Relaxed structures from a DFT study of an adlayer of iPr-amd on Si-terminated CoSi2(111)

They can include metastable forms and reference structures, such as a clean host or a free molecule. Learned potentials proposed many of the starting structures, and made any amorphous part.

A slab (C24Co48H51N6Si96), relaxed in rev-vdW-DF2 with the first 72 atoms held:
225
Lattice="13.1029 0 0 -6.5515 11.3475 0 0 0 32.5" pbc="T T F"
Si 4.368 0 6
Si 10.919 0 6
Si 1.092 1.891 6
Si 7.643 1.891 6
Si -2.184 3.783 6
Si 4.368 3.783 6
Si 1.092 5.674 6
Si 7.643 5.674 6
Si -2.184 7.565 6
Si 4.368 7.565 6
Si -5.46 9.456 6
Si 1.092 9.456 6
Co 2.184 0 6.772
Co 8.735 0 6.772
Co -1.092 1.891 6.772
Co 5.46 1.891 6.772
Co 2.184 3.783 6.772
Co 8.735 3.783 6.772
Co -1.092 5.674 6.772
Co 5.459 5.674 6.772
Co -4.368 7.565 6.772
Co 2.184 7.565 6.772
Co -1.092 9.456 6.772
Co 5.459 9.456 6.772
Si 0 0 7.544
Si 6.551 0 7.544
Si 3.276 1.891 7.544
Si 9.827 1.891 7.544
Si 0 3.783 7.544
Si 6.551 3.783 7.544
Si -3.276 5.674 7.544
Si 3.276 5.674 7.544
Si 0 7.565 7.544
Si 6.551 7.565 7.544
Si -3.276 9.456 7.544
Si 3.276 9.456 7.544
Si 2.184 0 9.088
Si 8.735 0 9.088
Si -1.092 1.891 9.088
Si 5.46 1.891 9.088
Si 2.184 3.783 9.088
Si 8.735 3.783 9.088
Si -1.092 5.674 9.088
Si 5.459 5.674 9.088
Si -4.368 7.565 9.088
Si 2.184 7.565 9.088
Si -1.092 9.456 9.088
Si 5.459 9.456 9.088
Co 0 0 9.861
Co 6.551 0 9.861
Co 3.276 1.891 9.861
Co 9.827 1.891 9.861
Co 0 3.783 9.861
Co 6.551 3.783 9.861
Co -3.276 5.674 9.861
Co 3.276 5.674 9.861
Co 0 7.565 9.861
Co 6.551 7.565 9.861
Co -3.276 9.456 9.861
Co 3.276 9.456 9.861
Si 4.368 0 10.633
Si 10.919 0 10.633
Si 1.092 1.891 10.633
Si 7.643 1.891 10.633
Si -2.184 3.783 10.633
Si 4.368 3.783 10.633
Si 1.092 5.674 10.633
Si 7.643 5.674 10.633
Si -2.184 7.565 10.633
Si 4.368 7.565 10.633
Si -5.46 9.456 10.633
Si 1.092 9.456 10.633
Si 6.573 0.018 12.189
Si 3.287 1.869 12.182
Si 9.825 1.907 12.166
Si -0.036 3.785 12.19
Si 6.547 3.789 12.174
Si -3.27 5.691 12.184
Si 3.26 5.671 12.174
Si 6.563 7.533 12.194
Si -0.002 7.569 12.18
Si 3.256 9.447 12.183
Si -3.258 9.452 12.176
Si -6.546 11.34 12.177
Co 10.91 0.002 12.907
Co 1.1 1.888 12.911
Co 4.357 3.779 12.915
Co 1.074 5.673 12.935
Co 4.359 7.557 12.923
Co -5.445 9.447 12.918
Co 7.664 1.937 12.967
Co 10.874 3.801 12.997
Co 7.663 5.635 12.988
Co -2.166 7.58 12.969
Co 1.078 9.453 12.961
Co -2.159 11.327 12.956
Si 12.009 1.891 13.634
Si 8.737 0.01 13.673
Si 5.463 1.896 13.672
Si 2.173 3.781 13.68
Si -1.095 5.681 13.733
Si 5.442 5.666 13.696
Si 2.175 7.547 13.725
Si -4.356 7.563 13.691
Si 5.459 9.447 13.65
Si -4.354 11.337 13.694
Si 8.736 3.784 13.844
Si -1.081 9.457 13.792
Si 1.122 1.867 15.212
Si 4.307 3.792 15.218
Si 1.107 5.64 15.249
Si 4.323 7.543 15.242
Si -5.456 9.451 15.222
Si 4.375 11.333 15.211
Si 7.685 1.933 15.282
Si 10.855 3.771 15.333
Si 7.633 5.627 15.303
Si -2.166 7.611 15.281
Si 1.099 9.411 15.267
Si -2.173 11.304 15.276
Co -1.071 1.876 15.885
Co 5.454 1.894 15.947
Co 5.456 9.441 15.929
Co 2.196 11.342 15.95
Co 2.172 3.769 15.985
Co -1.12 5.679 16.043
Co 5.395 5.668 15.996
Co 2.169 7.512 16.049
Co 8.718 7.553 15.976
Co -4.348 11.315 16.006
Co -1.06 9.463 16.189
Co 8.709 3.753 16.47
Si 6.589 0.083 16.555
Si 3.284 1.875 16.639
Si -0.024 3.766 16.58
Si 6.402 3.778 16.598
Si 6.528 7.558 16.551
Si 3.29 9.45 16.615
Si -6.539 11.332 16.573
Si 9.91 1.817 16.744
Si -3.251 5.757 16.682
Si 0.015 7.473 16.772
Si -3.292 9.452 16.787
Si 3.25 5.596 17.037
N -0.647 8.703 18.094
H 1.158 9.709 18.125
H 11.322 0.263 18.298
H 1.891 3.8 18.437
H 7.285 5.189 18.41
H 4.164 7.753 18.436
N 8.659 3.663 18.513
N 10.048 1.824 18.552
N -2.917 9.059 18.629
H 7.405 9.746 18.584
N 3.129 5.381 18.866
H 5.611 6.88 18.95
C -1.767 8.493 18.927
C 0.481 9.339 18.913
H -0.428 2.195 19.027
H 7.616 8.039 19.029
H -0.694 11.178 19.119
C 10.98 0.849 19.17
C 9.317 2.747 19.216
C 7.757 4.613 19.225
H 1.47 7.423 19.25
H 2.619 0.114 19.265
H 9.114 6.273 19.349
C 4.64 7.265 19.301
H 6.197 3.103 19.356
C 2.267 4.27 19.363
H 0.376 5.318 19.409
C 7.763 9.067 19.373
H 3.836 2.771 19.458
C -3.892 9.341 19.73
C -0.012 10.547 19.71
H 2.87 10.784 19.657
C 12.24 1.491 19.752
C 3.789 6.145 19.824
C 1.31 8.38 19.765
H -0.116 0.705 19.948
H 2.304 8.825 19.908
C 6.598 3.932 19.962
C 8.499 5.675 20.039
H -0.791 6.925 19.994
H 0.85 11.171 19.989
C 3.022 3.158 20.092
H 5.78 4.65 20.113
C 1.029 4.772 20.11
H 4.824 8.029 20.064
C -3.71 10.812 20.125
C 3.801 11.159 20.099
C -1.583 7.659 20.165
H 4.496 10.309 20.182
H 2.321 2.329 20.279
H 7.143 9.231 20.27
H -2.503 7.122 20.412
H 0.455 3.913 20.49
H 7.765 6.345 20.516
H -2.69 11.025 20.468
H -3.621 8.709 20.587
H -0.518 10.253 20.643
H -1.04 2.023 20.698
C 9.241 2.62 20.718
H 9.155 5.279 20.825
H 0.894 8.193 20.764
H 6.866 3.532 20.949
H -4.409 11.057 20.94
H 8.566 1.791 20.978
H 3.439 3.498 21.047
H 1.299 5.415 20.956
H -1.304 8.264 21.043
H 10.15 0.174 21.116
H 10.226 2.388 21.134
N 3.658 5.863 21.082
H 8.87 3.516 21.209
H 5.361 6.998 21.708
H 3.365 8.483 21.944
C 4.414 6.569 22.102
C 3.584 7.713 22.698
H 5.394 4.742 22.77
H 2.624 7.318 23.067
C 4.795 5.561 23.192
H 4.112 8.19 23.538
H 3.886 5.124 23.633
H 5.378 6.046 23.991

A slab (C24Co48H51N6Si96), relaxed in rev-vdW-DF2 with the first 72 atoms held:
225
Lattice="13.1029 0 0 -6.5515 11.3475 0 0 0 32.5" pbc="T T F"
Si 4.368 0 6
Si 10.919 0 6
Si 1.092 1.891 6
Si 7.643 1.891 6
Si -2.184 3.783 6
Si 4.368 3.783 6
Si 1.092 5.674 6
Si 7.643 5.674 6
Si -2.184 7.565 6
Si 4.368 7.565 6
Si -5.46 9.456 6
Si 1.092 9.456 6
Co 2.184 0 6.772
Co 8.735 0 6.772
Co -1.092 1.891 6.772
Co 5.46 1.891 6.772
Co 2.184 3.783 6.772
Co 8.735 3.783 6.772
Co -1.092 5.674 6.772
Co 5.459 5.674 6.772
Co -4.368 7.565 6.772
Co 2.184 7.565 6.772
Co -1.092 9.456 6.772
Co 5.459 9.456 6.772
Si 0 0 7.544
Si 6.551 0 7.544
Si 3.276 1.891 7.544
Si 9.827 1.891 7.544
Si 0 3.783 7.544
Si 6.551 3.783 7.544
Si -3.276 5.674 7.544
Si 3.276 5.674 7.544
Si 0 7.565 7.544
Si 6.551 7.565 7.544
Si -3.276 9.456 7.544
Si 3.276 9.456 7.544
Si 2.184 0 9.088
Si 8.735 0 9.088
Si -1.092 1.891 9.088
Si 5.46 1.891 9.088
Si 2.184 3.783 9.088
Si 8.735 3.783 9.088
Si -1.092 5.674 9.088
Si 5.459 5.674 9.088
Si -4.368 7.565 9.088
Si 2.184 7.565 9.088
Si -1.092 9.456 9.088
Si 5.459 9.456 9.088
Co 0 0 9.861
Co 6.551 0 9.861
Co 3.276 1.891 9.861
Co 9.827 1.891 9.861
Co 0 3.783 9.861
Co 6.551 3.783 9.861
Co -3.276 5.674 9.861
Co 3.276 5.674 9.861
Co 0 7.565 9.861
Co 6.551 7.565 9.861
Co -3.276 9.456 9.861
Co 3.276 9.456 9.861
Si 4.368 0 10.633
Si 10.919 0 10.633
Si 1.092 1.891 10.633
Si 7.643 1.891 10.633
Si -2.184 3.783 10.633
Si 4.368 3.783 10.633
Si 1.092 5.674 10.633
Si 7.643 5.674 10.633
Si -2.184 7.565 10.633
Si 4.368 7.565 10.633
Si -5.46 9.456 10.633
Si 1.092 9.456 10.633
Si 0.002 0.004 12.181
Si 6.56 0.015 12.188
Si 3.281 1.872 12.19
Si 9.823 1.907 12.175
Si -0.021 3.777 12.19
Si 6.55 3.789 12.178
Si -3.269 5.688 12.188
Si 3.27 5.665 12.178
Si 6.554 7.55 12.189
Si 0.005 7.567 12.178
Si -3.26 9.462 12.175
Si 3.261 9.451 12.188
Co 10.914 0.012 12.913
Co 1.091 1.89 12.929
Co 4.364 3.773 12.931
Co 1.085 5.666 12.931
Co 4.36 7.552 12.927
Co -5.447 9.458 12.913
Co 7.652 1.924 12.959
Co 10.896 3.792 12.964
Co 7.651 5.66 12.958
Co -2.162 7.589 12.958
Co 1.075 9.457 12.956
Co -2.165 11.334 12.964
Si 8.735 0.012 13.673
Si 5.465 1.895 13.704
Si 12.003 1.897 13.706
Si 2.178 3.774 13.696
Si -1.093 5.68 13.701
Si 5.448 5.66 13.714
Si 2.177 7.549 13.711
Si -4.359 7.571 13.672
Si 5.456 9.45 13.651
Si -4.36 11.344 13.707
Si 8.739 3.795 13.79
Si -1.085 9.467 13.788
Si 1.077 1.865 15.239
Si 4.308 3.79 15.245
Si 1.127 5.626 15.245
Si 7.628 9.466 15.217
Si 4.382 11.339 15.217
Si 7.672 1.937 15.263
Si 10.889 3.766 15.284
Si 7.613 5.65 15.262
Si 4.332 7.505 15.254
Si -2.162 7.614 15.261
Si 1.085 9.423 15.259
Si -2.183 11.317 15.284
Co 8.723 7.576 15.948
Co 5.445 9.432 15.926
Co 2.198 11.345 15.948
Co 5.461 1.897 16
Co 11.994 1.87 16.016
Co 2.167 3.755 16.002
Co 5.424 5.633 16.029
Co -1.091 5.676 15.996
Co 2.162 7.519 16.023
Co -4.377 11.321 16.017
Co 8.735 3.808 16.194
Co -1.072 9.471 16.189
Si 6.535 7.557 16.547
Si 3.276 9.44 16.548
Si 6.598 0.08 16.582
Si 3.282 1.861 16.635
Si -0.032 3.773 16.634
Si -3.232 5.754 16.58
Si 6.459 3.749 16.741
Si 0.012 7.468 16.727
Si 6.534 11.316 16.662
Si 9.854 1.872 16.773
Si -3.307 9.467 16.772
Si 3.239 5.625 17.017
N 7.83 3.727 18.077
N -0.686 8.642 18.066
H 7.788 5.789 18.228
H 1.122 9.632 18.204
H 2.099 3.71 18.427
N 9.316 1.979 18.61
H 5.235 7.221 18.643
H 3.694 8.036 18.57
N -2.941 9.051 18.609
H 7.314 9.387 18.643
H 4.479 11.023 18.64
C 8.206 2.63 18.882
N 3.124 5.436 18.856
C -1.818 8.42 18.878
C 0.42 9.21 18.946
C 7.788 4.965 18.965
H 2.305 0.044 19.091
H -1.102 2.011 19.089
H 5.63 4.881 19.244
H 9.958 5.088 19.228
H 1.409 7.282 19.191
H 7.769 7.776 19.245
H 2.857 10.614 19.245
H -0.547 11.15 19.24
C 4.366 7.5 19.26
H 4.152 2.909 19.369
C 2.426 4.218 19.353
H 0.433 5.057 19.464
C 7.79 8.848 19.477
C 3.775 11.168 19.475
C 10.045 1.292 19.722
C -3.897 9.338 19.723
H 6.296 2.483 19.818
C 6.534 5.129 19.815
C 9.034 5.092 19.828
C 3.68 6.289 19.81
H -0.99 6.691 19.805
C 1.204 8.194 19.767
C -0.077 10.346 19.828
C 11.345 2.065 19.971
H 4.693 8.197 20.041
H 2.171 8.648 20.015
C -3.873 10.85 19.973
C 7.346 2.279 20.061
C 3.345 3.217 20.056
C 1.14 4.524 20.123
H 6.465 6.184 20.112
C -1.679 7.505 20.06
H 11.154 3.124 20.193
H -2.858 11.209 20.194
H 7.448 1.222 20.304
H 2.764 2.315 20.302
H -2.644 7.074 20.325
H 0.663 3.575 20.416
H 8.958 6.043 20.372
H 7.188 9.028 20.382
H 0.795 10.747 20.363
H 4.233 10.737 20.381
H 9.422 1.382 20.623
H 9.106 4.304 20.592
H -3.507 8.841 20.622
H -0.786 10.012 20.599
H 6.542 4.547 20.743
H 0.733 7.923 20.719
H 11.87 1.616 20.829
H -4.522 11.082 20.832
H 7.603 2.852 20.965
H 3.776 3.629 20.977
H 1.333 5.12 21.023
H -1.286 8.013 20.953
N 3.575 6.003 21.07
H 5.146 7.3 21.725
H 3.058 8.613 21.979
C 4.241 6.775 22.103
C 3.306 7.829 22.708
H 5.381 5.041 22.769
H 2.366 7.353 23.028
C 4.707 5.8 23.191
H 3.84 5.277 23.622
H 3.77 8.309 23.584
H 5.238 6.33 23.997

A slab (C32Co48H68N8Si96), relaxed in rev-vdW-DF2 with the first 72 atoms held:
252
Lattice="13.1029 0 0 -6.5515 11.3475 0 0 0 32.5" pbc="T T F"
Si 4.368 0 6
Si 10.919 0 6
Si 1.092 1.891 6
Si 7.643 1.891 6
Si -2.184 3.783 6
Si 4.368 3.783 6
Si 1.092 5.674 6
Si 7.643 5.674 6
Si -2.184 7.565 6
Si 4.368 7.565 6
Si -5.46 9.456 6
Si 1.092 9.456 6
Co 2.184 0 6.772
Co 8.735 0 6.772
Co -1.092 1.891 6.772
Co 5.46 1.891 6.772
Co 2.184 3.783 6.772
Co 8.735 3.783 6.772
Co -1.092 5.674 6.772
Co 5.459 5.674 6.772
Co -4.368 7.565 6.772
Co 2.184 7.565 6.772
Co -1.092 9.456 6.772
Co 5.459 9.456 6.772
Si 0 0 7.544
Si 6.551 0 7.544
Si 3.276 1.891 7.544
Si 9.827 1.891 7.544
Si 0 3.783 7.544
Si 6.551 3.783 7.544
Si -3.276 5.674 7.544
Si 3.276 5.674 7.544
Si 0 7.565 7.544
Si 6.551 7.565 7.544
Si -3.276 9.456 7.544
Si 3.276 9.456 7.544
Si 2.184 0 9.088
Si 8.735 0 9.088
Si -1.092 1.891 9.088
Si 5.46 1.891 9.088
Si 2.184 3.783 9.088
Si 8.735 3.783 9.088
Si -1.092 5.674 9.088
Si 5.459 5.674 9.088
Si -4.368 7.565 9.088
Si 2.184 7.565 9.088
Si -1.092 9.456 9.088
Si 5.459 9.456 9.088
Co 0 0 9.861
Co 6.551 0 9.861
Co 3.276 1.891 9.861
Co 9.827 1.891 9.861
Co 0 3.783 9.861
Co 6.551 3.783 9.861
Co -3.276 5.674 9.861
Co 3.276 5.674 9.861
Co 0 7.565 9.861
Co 6.551 7.565 9.861
Co -3.276 9.456 9.861
Co 3.276 9.456 9.861
Si 4.368 0 10.633
Si 10.919 0 10.633
Si 1.092 1.891 10.633
Si 7.643 1.891 10.633
Si -2.184 3.783 10.633
Si 4.368 3.783 10.633
Si 1.092 5.674 10.633
Si 7.643 5.674 10.633
Si -2.184 7.565 10.633
Si 4.368 7.565 10.633
Si -5.46 9.456 10.633
Si 1.092 9.456 10.633
Si 3.284 1.897 12.179
Si 9.825 1.859 12.192
Si -0.001 3.778 12.179
Si 6.554 3.759 12.194
Si 3.268 5.657 12.182
Si 9.818 5.678 12.173
Si -0.016 7.575 12.19
Si 6.551 7.558 12.177
Si 3.271 9.447 12.178
Si -3.276 9.455 12.189
Si 0.001 11.344 12.179
Si 6.547 11.331 12.188
Co 4.375 0.004 12.94
Co 1.093 1.885 12.934
Co 4.378 3.784 12.948
Co 10.913 3.779 12.913
Co 1.079 5.672 12.93
Co 7.634 5.668 12.938
Co 4.36 7.548 12.918
Co -5.453 9.448 12.934
Co 7.644 1.864 12.958
Co -2.204 7.563 12.966
Co 1.096 9.469 12.96
Co 4.368 11.312 12.969
Si 2.189 0.007 13.695
Si 5.456 1.89 13.737
Si 12.008 1.884 13.662
Si 2.188 3.779 13.685
Si 8.736 3.772 13.669
Si -1.108 5.672 13.683
Si 5.466 5.667 13.731
Si 8.718 7.55 13.741
Si 2.172 7.56 13.683
Si 5.468 9.414 13.723
Si -1.098 9.454 13.683
Si 2.19 11.342 13.772
Si 10.914 3.784 15.22
Si 1.059 5.672 15.236
Si 4.332 7.506 15.198
Si -5.432 9.463 15.231
Si 4.354 0.036 15.27
Si 7.633 1.844 15.281
Si 1.133 1.909 15.265
Si 4.371 3.813 15.279
Si 7.668 5.659 15.262
Si -2.3 7.527 15.318
Si 1.081 9.475 15.27
Si 4.403 11.221 15.272
Co 12.015 1.824 15.93
Co 8.737 3.764 15.947
Co 2.194 0.04 15.992
Co 2.197 3.807 15.968
Co -1.159 5.676 15.971
Co 2.144 7.557 15.978
Co -1.135 9.45 15.953
Co 5.424 1.901 16.057
Co 5.51 5.778 16.077
Co 8.594 7.549 16.088
Co 5.539 9.26 16.07
Co 2.233 11.325 16.132
Si 9.87 1.953 16.541
Si -0.04 3.776 16.562
Si 6.542 3.824 16.582
Si -0.029 7.564 16.591
Si -3.308 9.465 16.606
Si 6.557 11.276 16.605
Si 6.548 0.007 16.731
Si 3.282 5.69 16.668
Si 3.322 9.315 16.698
Si 3.243 1.906 17.014
Si 9.76 5.592 17.005
Si 6.559 7.419 17.367
N 2.634 10.484 17.996
H 10.985 0.147 18.064
H 0.876 2.136 18.084
H -5.398 9.699 18.514
N 0.377 10.842 18.513
H 8.252 3.18 18.628
H 5.447 2.494 18.712
H -2.358 7.407 18.687
N 2.81 2.025 18.784
N -3.07 5.48 18.797
H -0.338 5.868 18.814
C 1.5 10.231 18.802
C 3.75 11.105 18.837
H 5.228 0.491 19
H -4.228 8.463 18.958
H 8.989 1.455 19.126
C 1.357 2.168 19.076
H 1.508 4.346 19.141
H 5.611 5.535 19.08
H 3.723 7.139 19.055
H 4.746 9.2 19.117
H -1.865 9.36 19.059
H 4.655 3.981 19.183
H 7.559 4.707 19.153
N 6.449 7.388 19.187
H 0.886 0.087 19.4
C -2.3 6.592 19.434
C -4.985 9.139 19.37
C 4.92 2.977 19.547
C 8.243 3.904 19.454
C -0.683 11.116 19.531
H 2.189 8.405 19.608
C 9.794 0.928 19.652
C 1.023 3.524 19.692
H -0.067 3.674 19.651
C 9.613 4.48 19.697
C -0.822 6.307 19.696
C 4.553 10.127 19.667
H 10.606 1.65 19.813
C 5.597 6.344 19.827
C 0.698 1.055 19.87
H -0.387 1.24 19.853
C 3.649 2.268 19.88
H -0.304 7.248 19.929
C -1.588 9.966 19.931
H 5.526 10.582 19.874
C 4.137 6.757 20.002
C 7.032 8.352 20.027
C 1.634 9.287 19.951
H -4.51 9.851 20.049
H 3.533 5.881 20.294
H 0.659 8.967 20.318
H 5.595 3.062 20.4
H 7.851 3.419 20.355
H -2.501 10.405 20.36
H 7.089 1.306 20.489
H -0.713 5.619 20.542
H 9.421 0.611 20.639
H 4.111 9.886 20.642
H 1.325 3.568 20.746
N 10.354 4.234 20.722
H 9.035 6.91 20.688
C -2.982 7.06 20.732
H -1.141 9.323 20.7
C 6.467 0.445 20.761
H 4.047 7.521 20.786
H 2.196 9.721 20.789
H 1.05 1.031 20.908
H -2.802 8.125 20.907
N 3.219 1.98 21.062
C 6.145 5.791 21.15
H 7.241 5.774 21.158
N 6.611 8.485 21.236
H 5.784 4.764 21.288
H 5.646 0.789 21.397
H 0.519 11.095 21.357
H 9.204 2.632 21.562
H -2.597 6.502 21.592
H 11.685 2.099 21.66
C 9.94 3.409 21.848
H -5.035 9.959 21.809
H 5.816 6.394 22.002
H 3.352 4.493 22.109
H 5.817 10.985 22.104
H 4.966 2.583 22.161
C 7.252 9.334 22.226
C 3.881 2.379 22.289
C 11.177 2.71 22.417
H 8.387 4.778 22.577
H -1.204 3.462 22.773
C 3.24 3.666 22.825
C 6.215 10.279 22.844
H 4.154 0.305 22.938
C 9.293 4.274 22.94
H 8.61 7.758 22.903
H 2.165 3.507 23.003
C 3.722 1.246 23.309
H 10.904 2.058 23.262
H 9.998 5.043 23.288
C 7.859 8.443 23.319
H 5.376 9.696 23.256
H 2.652 1.068 23.499
H 6.668 10.863 23.66
H 9.018 3.647 23.803
H 3.711 3.965 23.774
H 7.072 7.839 23.796
H -4.762 9.06 24.093
H 4.212 1.502 24.261

A slab (C32Co48H68N8Si96), relaxed in rev-vdW-DF2 with the first 72 atoms held:
252
Lattice="13.1029 0 0 -6.5515 11.3475 0 0 0 32.5" pbc="T T F"
Si 4.368 0 6
Si 10.919 0 6
Si 1.092 1.891 6
Si 7.643 1.891 6
Si -2.184 3.783 6
Si 4.368 3.783 6
Si 1.092 5.674 6
Si 7.643 5.674 6
Si -2.184 7.565 6
Si 4.368 7.565 6
Si -5.46 9.456 6
Si 1.092 9.456 6
Co 2.184 0 6.772
Co 8.735 0 6.772
Co -1.092 1.891 6.772
Co 5.46 1.891 6.772
Co 2.184 3.783 6.772
Co 8.735 3.783 6.772
Co -1.092 5.674 6.772
Co 5.459 5.674 6.772
Co -4.368 7.565 6.772
Co 2.184 7.565 6.772
Co -1.092 9.456 6.772
Co 5.459 9.456 6.772
Si 0 0 7.544
Si 6.551 0 7.544
Si 3.276 1.891 7.544
Si 9.827 1.891 7.544
Si 0 3.783 7.544
Si 6.551 3.783 7.544
Si -3.276 5.674 7.544
Si 3.276 5.674 7.544
Si 0 7.565 7.544
Si 6.551 7.565 7.544
Si -3.276 9.456 7.544
Si 3.276 9.456 7.544
Si 2.184 0 9.088
Si 8.735 0 9.088
Si -1.092 1.891 9.088
Si 5.46 1.891 9.088
Si 2.184 3.783 9.088
Si 8.735 3.783 9.088
Si -1.092 5.674 9.088
Si 5.459 5.674 9.088
Si -4.368 7.565 9.088
Si 2.184 7.565 9.088
Si -1.092 9.456 9.088
Si 5.459 9.456 9.088
Co 0 0 9.861
Co 6.551 0 9.861
Co 3.276 1.891 9.861
Co 9.827 1.891 9.861
Co 0 3.783 9.861
Co 6.551 3.783 9.861
Co -3.276 5.674 9.861
Co 3.276 5.674 9.861
Co 0 7.565 9.861
Co 6.551 7.565 9.861
Co -3.276 9.456 9.861
Co 3.276 9.456 9.861
Si 4.368 0 10.633
Si 10.919 0 10.633
Si 1.092 1.891 10.633
Si 7.643 1.891 10.633
Si -2.184 3.783 10.633
Si 4.368 3.783 10.633
Si 1.092 5.674 10.633
Si 7.643 5.674 10.633
Si -2.184 7.565 10.633
Si 4.368 7.565 10.633
Si -5.46 9.456 10.633
Si 1.092 9.456 10.633
Si 6.552 -0.001 12.179
Si 3.285 1.901 12.179
Si 9.825 1.862 12.192
Si -0.001 3.781 12.179
Si 6.555 3.763 12.193
Si 3.269 5.66 12.181
Si 9.818 5.681 12.173
Si -0.016 7.578 12.19
Si 6.551 7.562 12.177
Si 3.27 9.45 12.178
Si -3.276 9.458 12.189
Si 6.547 11.335 12.187
Co 4.375 0.007 12.94
Co 1.094 1.889 12.934
Co 4.379 3.789 12.948
Co 10.913 3.782 12.913
Co 1.079 5.676 12.93
Co 7.634 5.672 12.937
Co 4.36 7.551 12.918
Co -5.453 9.452 12.933
Co 7.643 1.868 12.958
Co -2.205 7.566 12.967
Co 1.096 9.472 12.96
Co 4.368 11.315 12.968
Si 2.19 0.012 13.695
Si 5.455 1.894 13.737
Si 12.008 1.887 13.661
Si 2.189 3.783 13.686
Si 8.736 3.775 13.669
Si -1.108 5.675 13.681
Si 5.467 5.672 13.732
Si 2.172 7.564 13.684
Si 8.717 7.554 13.74
Si 5.468 9.418 13.723
Si -1.098 9.458 13.684
Si 2.19 11.346 13.771
Si -2.188 3.79 15.219
Si 1.061 5.679 15.236
Si 4.331 7.512 15.197
Si -5.432 9.472 15.229
Si 4.354 0.043 15.27
Si 1.134 1.917 15.265
Si 7.632 1.851 15.28
Si 4.373 3.823 15.279
Si 7.67 5.664 15.259
Si -2.303 7.532 15.32
Si 1.08 9.481 15.27
Si 4.404 11.225 15.271
Co 12.015 1.829 15.929
Co 8.738 3.771 15.947
Co 2.194 0.047 15.992
Co 2.2 3.814 15.968
Co -1.157 5.683 15.968
Co 2.145 7.564 15.979
Co -1.136 9.456 15.954
Co 5.423 1.91 16.056
Co 5.515 5.79 16.081
Co 8.588 7.557 16.087
Co 5.541 9.263 16.072
Co 2.233 11.331 16.129
Si 9.87 1.959 16.539
Si -0.039 3.781 16.56
Si 6.542 3.832 16.584
Si -0.029 7.572 16.59
Si -3.31 9.471 16.606
Si 6.557 11.282 16.606
Si 6.547 0.016 16.727
Si 3.286 5.697 16.67
Si 3.323 9.322 16.701
Si 3.244 1.912 17.016
Si 9.76 5.603 16.999
Si 6.56 7.429 17.377
N 2.632 10.496 17.996
H 10.984 0.16 18.06
H 0.876 2.143 18.084
H -5.397 9.724 18.517
N 0.377 10.861 18.511
H 8.251 3.204 18.632
H 5.442 2.534 18.714
H -2.354 7.427 18.675
N 2.81 2.033 18.785
N -3.066 5.5 18.791
H -0.336 5.88 18.805
C 1.499 10.249 18.802
C 3.748 11.121 18.835
H 5.233 0.521 18.99
H -4.233 8.478 18.952
H 8.989 1.474 19.117
C 1.356 2.181 19.076
H 1.512 4.36 19.127
H 5.612 5.553 19.098
H 3.721 7.152 19.069
H 4.746 9.22 19.117
H -1.872 9.394 19.069
H 4.629 4.011 19.182
H 7.562 4.736 19.153
N 6.451 7.407 19.196
H 0.886 0.103 19.42
C -2.295 6.613 19.424
C -4.983 9.159 19.369
C 4.908 3.012 19.549
C 8.245 3.931 19.456
C -0.681 11.148 19.527
C 9.794 0.948 19.645
H -0.063 3.695 19.645
H 2.184 8.426 19.621
C 1.026 3.542 19.683
C 9.617 4.503 19.694
C -0.817 6.329 19.684
C 4.551 10.146 19.667
H 10.606 1.67 19.803
C 5.599 6.366 19.841
C 0.695 1.076 19.878
H -0.391 1.259 19.853
C 3.646 2.285 19.881
H -0.296 7.272 19.906
C -1.59 10.005 19.936
H 5.523 10.604 19.875
C 4.139 6.779 20.018
C 7.033 8.376 20.031
C 1.63 9.312 19.957
H -4.499 9.865 20.048
H 3.537 5.905 20.32
H 0.654 8.996 20.326
H 5.581 3.108 20.402
H 7.852 3.45 20.358
H -2.5 10.451 20.365
H 7.091 1.346 20.469
H -0.705 5.648 20.537
H 9.42 0.637 20.633
H 4.108 9.905 20.641
C 6.473 0.486 20.749
H 1.331 3.592 20.737
N 10.36 4.258 20.718
H 9.042 6.935 20.68
C -2.974 7.084 20.721
H -1.144 9.365 20.709
H 4.051 7.55 20.795
H 2.193 9.751 20.793
H 1.041 1.065 20.918
H -2.794 8.15 20.893
N 3.22 1.992 21.063
C 6.15 5.818 21.165
H 7.246 5.793 21.166
N 6.61 8.519 21.238
H 5.782 4.795 21.314
H 0.529 11.142 21.348
H 5.654 0.833 21.387
H 9.204 2.663 21.566
H -2.588 6.528 21.582
H 11.681 2.114 21.654
C 9.946 3.437 21.847
H -5.064 10.027 21.792
H 5.833 6.43 22.015
H 3.33 4.508 22.112
H 5.768 10.995 22.121
H 4.962 2.614 22.161
C 7.245 9.381 22.22
C 3.879 2.398 22.29
C 11.182 2.732 22.412
H 8.405 4.817 22.582
H -1.192 3.481 22.759
C 3.224 3.678 22.827
H 4.175 0.328 22.939
C 9.309 4.307 22.94
H -4.449 7.84 22.875
C 6.194 10.299 22.855
H 2.151 3.509 23.003
C 3.733 1.264 23.311
H 10.909 2.086 23.261
H 10.021 5.073 23.284
C 7.892 8.505 23.303
H 5.376 9.694 23.277
H 2.666 1.074 23.502
H 6.644 10.894 23.664
H 9.034 3.684 23.805
H 3.691 3.981 23.777
H 7.127 7.88 23.791
H -4.734 9.134 24.07
H 4.222 1.526 24.262
